Relaxed structures from a DFT study of a free-standing 1.81 nm thick (110) film of MoSi2 (I4/mmm); 8 atomic layers, with 5.6 F atoms/nm² adsorbed in an ordered layer on the top face

They can include metastable forms, forms that only their symmetry keeps from distorting, and reference structures, such as a clean host or a free molecule. Many lattices were held, and may come from another functional.

A film (1 F, 8 Mo and 16 Si atoms), relaxed in PBEsol:
25
Lattice="4.5187 0 0 2.2478 3.9199 0 0 0 30.9" pbc="T T F"
Si 1.051 0.625 7.533
Si 5.619 3.272 7.532
Mo 3.335 1.949 7.614
Si 2.221 1.305 9.761
Si 4.445 2.594 9.761
Mo 6.716 3.909 9.8
Si 1.068 0.64 12.034
Mo 3.33 1.95 12.034
Si 5.593 3.261 12.034
Si 2.208 1.305 14.289
Si 4.444 2.6 14.291
Mo 6.709 3.913 14.282
Mo 3.322 1.956 16.53
Si 5.588 3.269 16.545
Si 1.057 0.644 16.552
Si 2.198 1.31 18.819
Si 4.437 2.608 18.794
Mo 6.699 3.918 18.777
Mo 3.303 1.954 21.008
Si 1.035 0.641 21.062
Si 5.57 3.269 21.087
Mo 4.461 0.009 23.208
Si 2.2 1.32 23.213
Si 4.442 2.617 23.528
F 4.517 2.651 25.198

A film (1 F, 8 Mo and 16 Si atoms), relaxed in r2SCAN:
25
Lattice="4.5187 0 0 2.2478 3.9199 0 0 0 30.9" pbc="T T F"
Si 1.101 0.642 7.53
Si 5.667 3.287 7.531
Mo 3.384 1.965 7.6
Mo 4.52 0.005 9.793
Si 2.272 1.32 9.76
Si 4.496 2.609 9.76
Si 1.121 0.654 12.046
Mo 3.385 1.965 12.038
Si 5.648 3.276 12.045
Mo 4.52 0.005 14.296
Si 2.267 1.318 14.311
Si 4.503 2.613 14.308
Si 1.118 0.652 16.574
Mo 3.385 1.965 16.555
Si 5.651 3.278 16.581
Mo 0.005 0.007 18.812
Si 2.267 1.317 18.829
Si 4.505 2.614 18.859
Si 1.128 0.658 21.134
Mo 3.398 1.973 21.051
Si 5.666 3.287 21.111
Si 4.493 2.607 23.264
Mo 6.757 3.919 23.266
Si 2.26 1.314 23.611
F 2.185 1.27 25.269

A film (1 F, 8 Mo and 16 Si atoms), relaxed in PBEsol:
25
Lattice="4.5187 0 0 2.2478 3.9199 0 0 0 30.9" pbc="T T F"
Si 1.102 0.642 7.556
Si 5.677 3.293 7.556
Mo 3.39 1.967 7.652
Mo 0.007 0.007 9.84
Si 2.277 1.323 9.789
Si 4.503 2.612 9.789
Si 1.127 0.657 12.062
Mo 3.39 1.967 12.074
Si 5.652 3.278 12.062
Mo 0.007 0.007 14.323
Si 2.273 1.321 14.318
Si 4.506 2.614 14.318
Si 1.122 0.654 16.576
Mo 3.39 1.967 16.574
Si 5.658 3.281 16.576
Mo 0.007 0.007 18.829
Si 2.271 1.319 18.83
Si 4.509 2.616 18.83
Si 1.12 0.653 21.108
Mo 3.39 1.967 21.073
Si 5.659 3.282 21.108
Si 2.297 1.334 23.322
Si 4.483 2.601 23.322
Mo 0.007 0.007 23.364
F 0.007 0.007 25.297

A film (1 F, 8 Mo and 16 Si atoms), relaxed in r2SCAN:
25
Lattice="4.5187 0 0 2.2478 3.9199 0 0 0 30.9" pbc="T T F"
Si 1.108 0.646 7.531
Si 5.672 3.289 7.531
Mo 3.39 1.967 7.614
Mo 0.007 0.007 9.806
Si 2.277 1.323 9.763
Si 4.502 2.612 9.763
Si 1.126 0.656 12.046
Si 5.654 3.279 12.046
Mo 3.39 1.967 12.053
Mo 0.007 0.007 14.313
Si 2.273 1.321 14.31
Si 4.506 2.614 14.31
Si 1.121 0.653 16.577
Mo 3.39 1.967 16.577
Si 5.658 3.282 16.577
Mo 0.007 0.007 18.845
Si 2.272 1.32 18.84
Si 4.508 2.615 18.84
Si 1.119 0.652 21.129
Mo 3.39 1.967 21.1
Si 5.661 3.283 21.129
Si 2.289 1.33 23.344
Si 4.491 2.605 23.344
Mo 0.007 0.007 23.411
F 0.007 0.007 25.351
